Relaxed structures from a DFT study of the reaction SiH3Cl(g) → SiH2Cl* + H* (dissociative adsorption) at neighbouring atoms of two dimers in one row (bare Ge and bare Ge) on clean Si(001)-2×1

They can include metastable forms and reference structures, such as a clean host or a free molecule. Learned potentials proposed many of the starting structures, and made any amorphous part.

A slab (ClGe2H35Si111), relaxed in r2SCAN+rVV10 with the first 64 atoms held:
149
Lattice="15.3748 0 0 0 15.3748 0 0 0 25" pbc="T T F"
H 1.922 0.789 6
H 5.766 0.789 6
H 9.609 0.789 6
H 13.453 0.789 6
H 1.922 3.055 6
H 5.766 3.055 6
H 9.609 3.055 6
H 13.453 3.055 6
H 1.922 4.633 6
H 5.766 4.633 6
H 9.609 4.633 6
H 13.453 4.633 6
H 1.922 6.899 6
H 5.766 6.899 6
H 9.609 6.899 6
H 13.453 6.899 6
H 1.922 8.476 6
H 5.766 8.476 6
H 9.609 8.476 6
H 13.453 8.476 6
H 1.922 10.742 6
H 5.766 10.742 6
H 9.609 10.742 6
H 13.453 10.742 6
H 1.922 12.32 6
H 5.766 12.32 6
H 9.609 12.32 6
H 13.453 12.32 6
H 1.922 14.586 6
H 5.766 14.586 6
H 9.609 14.586 6
H 13.453 14.586 6
Si 1.922 1.922 6.968
Si 5.766 1.922 6.968
Si 9.609 1.922 6.968
Si 13.453 1.922 6.968
Si 1.922 5.766 6.968
Si 5.766 5.766 6.968
Si 9.609 5.766 6.968
Si 13.453 5.766 6.968
Si 1.922 9.609 6.968
Si 5.766 9.609 6.968
Si 9.609 9.609 6.968
Si 13.453 9.609 6.968
Si 1.922 13.453 6.968
Si 5.766 13.453 6.968
Si 9.609 13.453 6.968
Si 13.453 13.453 6.968
Si 0 1.922 8.327
Si 3.844 1.922 8.327
Si 7.687 1.922 8.327
Si 11.531 1.922 8.327
Si 0 5.766 8.327
Si 3.844 5.766 8.327
Si 7.687 5.766 8.327
Si 11.531 5.766 8.327
Si 0 9.609 8.327
Si 3.844 9.609 8.327
Si 7.687 9.609 8.327
Si 11.531 9.609 8.327
Si 0 13.453 8.327
Si 3.844 13.453 8.327
Si 7.687 13.453 8.327
Si 11.531 13.453 8.327
Si 3.896 0.001 9.679
Si 7.667 0.002 9.682
Si 11.59 0.001 9.685
Si 15.352 0 9.688
Si 3.86 3.843 9.686
Si 7.624 3.844 9.684
Si 11.547 3.844 9.689
Si 15.314 3.844 9.682
Si 3.898 7.686 9.68
Si 7.668 7.684 9.683
Si 11.588 7.686 9.686
Si 15.351 7.687 9.687
Si 3.86 11.531 9.684
Si 7.643 11.531 9.684
Si 11.564 11.531 9.68
Si 15.315 11.531 9.68
Si 9.63 0.008 10.942
Si 1.893 3.843 10.944
Si 9.575 3.845 10.948
Si 1.945 7.689 10.943
Si 9.629 7.68 10.947
Si 1.892 11.531 10.942
Si 9.603 11.531 10.942
Si 1.946 15.37 10.946
Si 5.784 0.007 11.129
Si 5.737 3.841 11.143
Si 13.429 3.843 11.141
Si 5.787 7.677 11.131
Si 13.475 7.692 11.149
Si 5.749 11.531 11.128
Si 13.437 11.533 11.143
Si 13.475 15.371 11.149
Si 1.924 1.92 12.27
Si 9.61 1.926 12.278
Si 1.925 5.766 12.268
Si 9.615 5.762 12.284
Si 1.92 9.609 12.268
Si 9.681 9.606 12.261
Si 1.925 13.45 12.272
Si 9.678 13.458 12.258
Si 13.461 5.761 12.549
Si 5.738 9.607 12.525
Si 5.737 13.456 12.527
Si 5.764 1.917 12.553
Si 13.46 1.925 12.551
Si 5.762 5.763 12.554
Si 13.447 9.614 12.557
Si 13.447 13.452 12.559
Si 7.788 9.599 13.729
Si 7.783 13.496 13.737
Si 3.74 1.806 13.807
Si 11.434 1.83 13.807
Si 0.114 2.023 13.808
Si 7.787 2.039 13.815
Si 7.787 5.609 13.807
Si 0.113 5.662 13.805
Si 3.738 5.875 13.806
Si 11.442 5.868 13.816
Si 3.718 9.508 13.793
Si 11.429 9.604 13.83
Si 0.103 9.73 13.8
Si 0.105 13.335 13.8
Si 3.722 13.546 13.803
Si 11.422 13.461 13.826
Si 8.764 0.065 14.531
Si 2.867 3.84 14.54
Si 10.533 3.849 14.543
Si 0.987 7.702 14.529
Si 0.994 15.36 14.532
Ge 8.752 7.618 14.62
Ge 8.849 11.549 14.596
Si 2.903 11.526 14.682
Si 11.114 11.535 15.215
Si 10.966 15.352 15.223
Si 0.646 3.843 15.255
Si 8.304 3.831 15.277
Si 3.212 7.694 15.258
Si 11.038 7.72 15.257
Si 0.598 11.532 15.288
Si 3.218 15.365 15.26
H 5.749 9.646 16.108
H 6.558 11.912 16.573
Si 5.738 10.78 17.052
Cl 3.758 11.469 17.141
H 6.084 10.381 18.428

A slab (ClGe2H35Si111), relaxed in r2SCAN+rVV10 with the first 64 atoms held:
149
Lattice="15.3748 0 0 0 15.3748 0 0 0 25" pbc="T T F"
H 1.922 0.789 6
H 5.766 0.789 6
H 9.609 0.789 6
H 13.453 0.789 6
H 1.922 3.055 6
H 5.766 3.055 6
H 9.609 3.055 6
H 13.453 3.055 6
H 1.922 4.633 6
H 5.766 4.633 6
H 9.609 4.633 6
H 13.453 4.633 6
H 1.922 6.899 6
H 5.766 6.899 6
H 9.609 6.899 6
H 13.453 6.899 6
H 1.922 8.476 6
H 5.766 8.476 6
H 9.609 8.476 6
H 13.453 8.476 6
H 1.922 10.742 6
H 5.766 10.742 6
H 9.609 10.742 6
H 13.453 10.742 6
H 1.922 12.32 6
H 5.766 12.32 6
H 9.609 12.32 6
H 13.453 12.32 6
H 1.922 14.586 6
H 5.766 14.586 6
H 9.609 14.586 6
H 13.453 14.586 6
Si 1.922 1.922 6.968
Si 5.766 1.922 6.968
Si 9.609 1.922 6.968
Si 13.453 1.922 6.968
Si 1.922 5.766 6.968
Si 5.766 5.766 6.968
Si 9.609 5.766 6.968
Si 13.453 5.766 6.968
Si 1.922 9.609 6.968
Si 5.766 9.609 6.968
Si 9.609 9.609 6.968
Si 13.453 9.609 6.968
Si 1.922 13.453 6.968
Si 5.766 13.453 6.968
Si 9.609 13.453 6.968
Si 13.453 13.453 6.968
Si 0 1.922 8.327
Si 3.844 1.922 8.327
Si 7.687 1.922 8.327
Si 11.531 1.922 8.327
Si 0 5.766 8.327
Si 3.844 5.766 8.327
Si 7.687 5.766 8.327
Si 11.531 5.766 8.327
Si 0 9.609 8.327
Si 3.844 9.609 8.327
Si 7.687 9.609 8.327
Si 11.531 9.609 8.327
Si 0 13.453 8.327
Si 3.844 13.453 8.327
Si 7.687 13.453 8.327
Si 11.531 13.453 8.327
Si 3.9 0.002 9.677
Si 7.672 0.002 9.683
Si 11.59 0 9.687
Si 15.351 0 9.687
Si 3.86 3.843 9.686
Si 7.624 3.845 9.683
Si 11.546 3.844 9.687
Si 15.311 3.843 9.68
Si 3.902 7.685 9.679
Si 7.672 7.685 9.685
Si 11.586 7.688 9.69
Si 15.349 7.687 9.687
Si 3.86 11.531 9.685
Si 7.641 11.53 9.683
Si 11.561 11.531 9.68
Si 15.314 11.531 9.68
Si 1.89 3.841 10.941
Si 9.576 3.846 10.945
Si 1.947 7.684 10.937
Si 1.892 11.529 10.942
Si 9.599 11.529 10.94
Si 1.949 15.373 10.939
Si 9.633 0.006 10.95
Si 9.629 7.687 10.958
Si 5.788 0.01 11.127
Si 5.738 3.842 11.143
Si 13.427 3.842 11.14
Si 5.791 7.678 11.132
Si 5.748 11.53 11.128
Si 13.437 11.532 11.142
Si 13.474 7.693 11.152
Si 13.476 15.37 11.152
Si 1.924 1.918 12.267
Si 9.61 1.929 12.277
Si 1.922 5.764 12.266
Si 9.612 5.761 12.284
Si 1.921 9.604 12.265
Si 9.674 9.615 12.274
Si 1.922 13.452 12.268
Si 9.679 13.451 12.262
Si 13.455 5.76 12.549
Si 5.742 9.606 12.527
Si 5.742 13.459 12.521
Si 5.767 1.919 12.553
Si 13.458 1.925 12.551
Si 5.764 5.764 12.554
Si 13.439 9.617 12.559
Si 13.442 13.448 12.561
Si 7.782 9.61 13.747
Si 7.785 13.497 13.734
Si 3.739 1.808 13.804
Si 11.432 1.834 13.808
Si 0.112 2.024 13.806
Si 7.791 2.046 13.815
Si 7.788 5.612 13.809
Si 0.108 5.652 13.802
Si 3.736 5.871 13.802
Si 11.437 5.869 13.817
Si 3.732 9.493 13.8
Si 11.425 9.629 13.836
Si 0.102 9.717 13.795
Si 0.105 13.342 13.802
Si 11.423 13.435 13.83
Si 3.736 13.563 13.804
Si 8.76 0.067 14.53
Si 2.863 3.839 14.538
Si 10.529 3.851 14.548
Si 0.984 7.687 14.527
Si 2.865 11.527 14.537
Si 0.994 15.367 14.539
Ge 8.744 7.627 14.624
Ge 8.83 11.558 14.655
Si 11.031 7.729 15.246
Si 10.963 15.345 15.203
Si 3.222 -0.002 15.27
Si 0.64 3.84 15.26
Si 8.299 3.835 15.284
Si 3.207 7.682 15.26
Si 0.642 11.526 15.255
Si 11.133 11.536 15.263
H 7.761 11.755 16.636
Cl 5.605 9.903 17.039
H 8.412 9.686 17.719
Si 7.372 10.732 17.662
H 7.173 11.409 18.959

A slab (ClGe2H35Si111), relaxed in r2SCAN+rVV10 with the first 64 atoms held:
149
Lattice="15.3748 0 0 0 15.3748 0 0 0 25" pbc="T T F"
H 1.922 0.789 6
H 5.766 0.789 6
H 9.609 0.789 6
H 13.453 0.789 6
H 1.922 3.055 6
H 5.766 3.055 6
H 9.609 3.055 6
H 13.453 3.055 6
H 1.922 4.633 6
H 5.766 4.633 6
H 9.609 4.633 6
H 13.453 4.633 6
H 1.922 6.899 6
H 5.766 6.899 6
H 9.609 6.899 6
H 13.453 6.899 6
H 1.922 8.476 6
H 5.766 8.476 6
H 9.609 8.476 6
H 13.453 8.476 6
H 1.922 10.742 6
H 5.766 10.742 6
H 9.609 10.742 6
H 13.453 10.742 6
H 1.922 12.32 6
H 5.766 12.32 6
H 9.609 12.32 6
H 13.453 12.32 6
H 1.922 14.586 6
H 5.766 14.586 6
H 9.609 14.586 6
H 13.453 14.586 6
Si 1.922 1.922 6.968
Si 5.766 1.922 6.968
Si 9.609 1.922 6.968
Si 13.453 1.922 6.968
Si 1.922 5.766 6.968
Si 5.766 5.766 6.968
Si 9.609 5.766 6.968
Si 13.453 5.766 6.968
Si 1.922 9.609 6.968
Si 5.766 9.609 6.968
Si 9.609 9.609 6.968
Si 13.453 9.609 6.968
Si 1.922 13.453 6.968
Si 5.766 13.453 6.968
Si 9.609 13.453 6.968
Si 13.453 13.453 6.968
Si 0 1.922 8.327
Si 3.844 1.922 8.327
Si 7.687 1.922 8.327
Si 11.531 1.922 8.327
Si 0 5.766 8.327
Si 3.844 5.766 8.327
Si 7.687 5.766 8.327
Si 11.531 5.766 8.327
Si 0 9.609 8.327
Si 3.844 9.609 8.327
Si 7.687 9.609 8.327
Si 11.531 9.609 8.327
Si 0 13.453 8.327
Si 3.844 13.453 8.327
Si 7.687 13.453 8.327
Si 11.531 13.453 8.327
Si 3.908 0.001 9.681
Si 15.36 0 9.683
Si 3.86 3.844 9.686
Si 7.624 3.845 9.686
Si 11.543 3.844 9.685
Si 15.311 3.843 9.68
Si 3.909 7.686 9.682
Si 7.673 7.688 9.689
Si 11.591 7.687 9.684
Si 15.36 7.687 9.683
Si 3.862 11.532 9.684
Si 7.625 11.53 9.684
Si 11.549 11.533 9.68
Si 15.313 11.532 9.677
Si 7.672 15.373 9.689
Si 11.591 15.373 9.684
Si 1.955 0.002 10.94
Si 1.89 3.845 10.94
Si 9.578 3.848 10.95
Si 1.955 7.686 10.94
Si 1.891 11.533 10.936
Si 9.584 11.533 10.939
Si 9.639 7.692 10.953
Si 9.639 15.365 10.952
Si 5.792 0.001 11.142
Si 13.482 0.001 11.136
Si 5.735 3.843 11.146
Si 13.423 3.841 11.134
Si 5.793 7.683 11.144
Si 13.482 7.685 11.135
Si 5.736 11.532 11.143
Si 13.427 11.534 11.129
Si 1.921 1.923 12.268
Si 9.61 1.919 12.269
Si 1.92 5.766 12.27
Si 9.606 5.769 12.284
Si 1.919 9.612 12.262
Si 9.613 9.623 12.271
Si 9.602 13.439 12.284
Si 1.921 13.454 12.265
Si 13.453 1.921 12.544
Si 13.446 5.76 12.539
Si 5.763 9.606 12.546
Si 13.452 9.615 12.529
Si 13.456 13.453 12.54
Si 5.764 1.921 12.554
Si 5.762 5.763 12.561
Si 5.764 13.456 12.552
Si 3.734 1.818 13.807
Si 11.428 1.815 13.798
Si 0.103 2.029 13.8
Si 7.794 2.019 13.804
Si 0.094 5.649 13.794
Si 7.794 5.625 13.805
Si 3.733 5.873 13.811
Si 11.433 5.887 13.808
Si 3.732 9.508 13.797
Si 11.444 9.498 13.799
Si 0.096 9.723 13.787
Si 7.798 9.736 13.773
Si 0.104 13.345 13.798
Si 7.781 13.347 13.817
Si 11.437 13.544 13.802
Si 3.735 13.565 13.803
Si 0.984 0 14.536
Si 2.845 3.846 14.544
Si 10.552 3.851 14.525
Si 0.958 7.687 14.514
Si 2.845 11.536 14.532
Si 8.683 15.368 14.523
Si 10.571 11.518 14.551
Ge 8.646 7.689 14.67
Si 3.172 7.695 15.241
Si 10.905 15.369 15.248
Si 3.207 0.002 15.263
Si 0.617 3.843 15.262
Si 8.335 3.825 15.253
Si 11.006 7.696 15.317
Si 0.62 11.529 15.256
Ge 8.276 11.519 15.391
H 5.8 8.865 16.476
H 8 7.844 16.61
Si 6.656 7.988 17.299
Cl 5.87 6.111 17.408
H 6.906 8.518 18.653

A slab (ClGe2H37Si111), relaxed in r2SCAN+rVV10 with the first 64 atoms held:
151
Lattice="15.3748 0 0 0 15.3748 0 0 0 25" pbc="T T F"
H 1.922 0.789 6
H 5.766 0.789 6
H 9.609 0.789 6
H 13.453 0.789 6
H 1.922 3.055 6
H 5.766 3.055 6
H 9.609 3.055 6
H 13.453 3.055 6
H 1.922 4.633 6
H 5.766 4.633 6
H 9.609 4.633 6
H 13.453 4.633 6
H 1.922 6.899 6
H 5.766 6.899 6
H 9.609 6.899 6
H 13.453 6.899 6
H 1.922 8.476 6
H 5.766 8.476 6
H 9.609 8.476 6
H 13.453 8.476 6
H 1.922 10.742 6
H 5.766 10.742 6
H 9.609 10.742 6
H 13.453 10.742 6
H 1.922 12.32 6
H 5.766 12.32 6
H 9.609 12.32 6
H 13.453 12.32 6
H 1.922 14.586 6
H 5.766 14.586 6
H 9.609 14.586 6
H 13.453 14.586 6
Si 1.922 1.922 6.968
Si 5.766 1.922 6.968
Si 9.609 1.922 6.968
Si 13.453 1.922 6.968
Si 1.922 5.766 6.968
Si 5.766 5.766 6.968
Si 9.609 5.766 6.968
Si 13.453 5.766 6.968
Si 1.922 9.609 6.968
Si 5.766 9.609 6.968
Si 9.609 9.609 6.968
Si 13.453 9.609 6.968
Si 1.922 13.453 6.968
Si 5.766 13.453 6.968
Si 9.609 13.453 6.968
Si 13.453 13.453 6.968
Si 0 1.922 8.327
Si 3.844 1.922 8.327
Si 7.687 1.922 8.327
Si 11.531 1.922 8.327
Si 0 5.766 8.327
Si 3.844 5.766 8.327
Si 7.687 5.766 8.327
Si 11.531 5.766 8.327
Si 0 9.609 8.327
Si 3.844 9.609 8.327
Si 7.687 9.609 8.327
Si 11.531 9.609 8.327
Si 0 13.453 8.327
Si 3.844 13.453 8.327
Si 7.687 13.453 8.327
Si 11.531 13.453 8.327
Si 3.902 0.003 9.676
Si 7.674 0.002 9.686
Si 11.591 0 9.686
Si 15.353 0.001 9.688
Si 3.862 3.843 9.686
Si 7.631 3.845 9.688
Si 11.547 3.841 9.686
Si 15.315 3.841 9.68
Si 3.903 7.686 9.679
Si 7.664 7.688 9.682
Si 11.583 7.689 9.686
Si 15.355 7.687 9.686
Si 3.863 11.531 9.684
Si 7.638 11.529 9.685
Si 11.555 11.531 9.683
Si 15.314 11.532 9.68
Si 1.951 0.001 10.939
Si 1.892 3.843 10.941
Si 1.951 7.686 10.94
Si 9.625 7.697 10.947
Si 1.893 11.531 10.939
Si 9.595 11.519 10.948
Si 9.586 3.847 10.956
Si 9.638 15.373 10.954
Si 5.787 0.011 11.127
Si 5.739 3.846 11.142
Si 13.428 3.834 11.135
Si 5.785 7.681 11.136
Si 13.473 7.688 11.139
Si 5.744 11.529 11.134
Si 13.432 11.537 11.138
Si 13.476 15.373 11.148
Si 1.923 1.921 12.268
Si 9.609 1.922 12.289
Si 1.924 5.764 12.269
Si 9.578 5.776 12.263
Si 1.921 9.609 12.266
Si 9.609 9.607 12.278
Si 9.646 13.444 12.259
Si 1.923 13.453 12.264
Si 5.763 1.922 12.549
Si 13.463 5.756 12.534
Si 5.757 9.607 12.537
Si 13.455 9.612 12.541
Si 5.746 13.464 12.521
Si 13.449 1.921 12.558
Si 5.771 5.763 12.554
Si 13.444 13.454 12.559
Si 7.787 13.45 13.729
Si 3.738 1.817 13.805
Si 11.427 1.809 13.832
Si 0.108 2.025 13.804
Si 7.781 2.039 13.819
Si 0.107 5.653 13.803
Si 7.806 5.687 13.791
Si 11.424 5.796 13.76
Si 3.742 5.872 13.803
Si 3.737 9.5 13.798
Si 7.792 9.607 13.761
Si 11.42 9.606 13.779
Si 0.105 9.717 13.798
Si 0.108 13.344 13.797
Si 11.408 13.512 13.805
Si 3.737 13.566 13.801
Si 8.713 0.044 14.542
Si 2.855 3.846 14.539
Si 10.483 3.811 14.549
Si 0.987 7.686 14.533
Si 2.86 11.532 14.533
Si 0.995 15.37 14.537
Ge 8.361 7.66 15.027
Si 10.805 7.692 15.014
Ge 8.424 11.541 15.028
Si 10.869 11.549 14.992
Si 8.265 3.864 15.246
Si 3.22 0.002 15.266
Si 0.63 3.84 15.262
Si 3.212 7.687 15.258
Si 0.637 11.532 15.254
Si 10.925 15.349 15.252
H 11.375 7.667 16.392
H 11.381 11.534 16.393
H 7.815 7.668 16.458
H 6.053 11.374 17.186
Si 7.51 11.656 17.207
H 7.748 12.992 17.804
Cl 8.423 10.243 18.397

A slab (ClGe2H35Si111), relaxed in r2SCAN+rVV10 with the first 64 atoms held:
149
Lattice="15.3748 0 0 0 15.3748 0 0 0 25" pbc="T T F"
H 1.922 0.789 6
H 5.766 0.789 6
H 9.609 0.789 6
H 13.453 0.789 6
H 1.922 3.055 6
H 5.766 3.055 6
H 9.609 3.055 6
H 13.453 3.055 6
H 1.922 4.633 6
H 5.766 4.633 6
H 9.609 4.633 6
H 13.453 4.633 6
H 1.922 6.899 6
H 5.766 6.899 6
H 9.609 6.899 6
H 13.453 6.899 6
H 1.922 8.476 6
H 5.766 8.476 6
H 9.609 8.476 6
H 13.453 8.476 6
H 1.922 10.742 6
H 5.766 10.742 6
H 9.609 10.742 6
H 13.453 10.742 6
H 1.922 12.32 6
H 5.766 12.32 6
H 9.609 12.32 6
H 13.453 12.32 6
H 1.922 14.586 6
H 5.766 14.586 6
H 9.609 14.586 6
H 13.453 14.586 6
Si 1.922 1.922 6.968
Si 5.766 1.922 6.968
Si 9.609 1.922 6.968
Si 13.453 1.922 6.968
Si 1.922 5.766 6.968
Si 5.766 5.766 6.968
Si 9.609 5.766 6.968
Si 13.453 5.766 6.968
Si 1.922 9.609 6.968
Si 5.766 9.609 6.968
Si 9.609 9.609 6.968
Si 13.453 9.609 6.968
Si 1.922 13.453 6.968
Si 5.766 13.453 6.968
Si 9.609 13.453 6.968
Si 13.453 13.453 6.968
Si 0 1.922 8.327
Si 3.844 1.922 8.327
Si 7.687 1.922 8.327
Si 11.531 1.922 8.327
Si 0 5.766 8.327
Si 3.844 5.766 8.327
Si 7.687 5.766 8.327
Si 11.531 5.766 8.327
Si 0 9.609 8.327
Si 3.844 9.609 8.327
Si 7.687 9.609 8.327
Si 11.531 9.609 8.327
Si 0 13.453 8.327
Si 3.844 13.453 8.327
Si 7.687 13.453 8.327
Si 11.531 13.453 8.327
Si 3.9 0.003 9.676
Si 7.671 0.001 9.684
Si 11.588 0 9.686
Si 15.354 0.001 9.685
Si 3.862 3.843 9.685
Si 7.629 3.845 9.686
Si 11.545 3.842 9.686
Si 15.315 3.842 9.678
Si 3.904 7.686 9.679
Si 7.667 7.688 9.685
Si 11.581 7.689 9.688
Si 15.357 7.687 9.684
Si 3.863 11.531 9.683
Si 7.641 11.528 9.69
Si 11.554 11.53 9.684
Si 15.316 11.532 9.679
Si 1.95 0.001 10.939
Si 1.892 3.843 10.939
Si 1.952 7.686 10.939
Si 1.894 11.532 10.939
Si 9.583 3.845 10.954
Si 9.627 7.692 10.957
Si 9.6 11.513 10.96
Si 9.634 15.37 10.952
Si 5.784 0.013 11.125
Si 13.477 0.001 11.143
Si 5.738 3.846 11.142
Si 13.43 3.835 11.131
Si 5.786 7.68 11.136
Si 13.476 7.688 11.135
Si 5.743 11.531 11.134
Si 13.434 11.539 11.136
Si 1.92 1.921 12.267
Si 9.606 1.918 12.281
Si 1.923 5.764 12.266
Si 9.574 5.769 12.272
Si 1.923 9.609 12.265
Si 9.605 9.6 12.299
Si 9.641 13.442 12.264
Si 1.92 13.454 12.266
Si 13.472 5.757 12.528
Si 5.752 9.607 12.536
Si 13.469 9.613 12.535
Si 5.742 13.468 12.52
Si 5.763 1.923 12.551
Si 13.452 1.923 12.553
Si 5.769 5.761 12.555
Si 13.451 13.457 12.553
Si 7.78 13.456 13.731
Si 3.734 1.816 13.802
Si 11.426 1.817 13.814
Si 0.106 2.029 13.805
Si 7.783 2.043 13.819
Si 0.11 5.653 13.803
Si 7.8 5.676 13.796
Si 11.44 5.797 13.76
Si 3.738 5.873 13.801
Si 3.735 9.5 13.8
Si 7.777 9.606 13.769
Si 11.45 9.61 13.786
Si 0.112 9.72 13.8
Si 0.106 13.347 13.8
Si 11.42 13.532 13.798
Si 3.734 13.568 13.802
Si 0.991 0 14.539
Si 8.717 0.049 14.537
Si 2.85 3.846 14.536
Si 10.493 3.819 14.541
Si 0.989 7.687 14.534
Si 2.859 11.533 14.532
Si 10.856 11.561 14.931
Ge 8.343 7.654 15.026
Si 10.788 7.692 14.965
Ge 8.419 11.544 15.026
Si 10.931 15.364 15.245
Si 3.216 0.004 15.267
Si 0.626 3.841 15.268
Si 8.278 3.861 15.254
Si 3.212 7.687 15.261
Si 0.636 11.534 15.259
H 7.817 7.66 16.465
H 6.08 11.401 17.218
Si 7.54 11.667 17.219
H 7.802 13 17.812
Cl 8.452 10.244 18.398
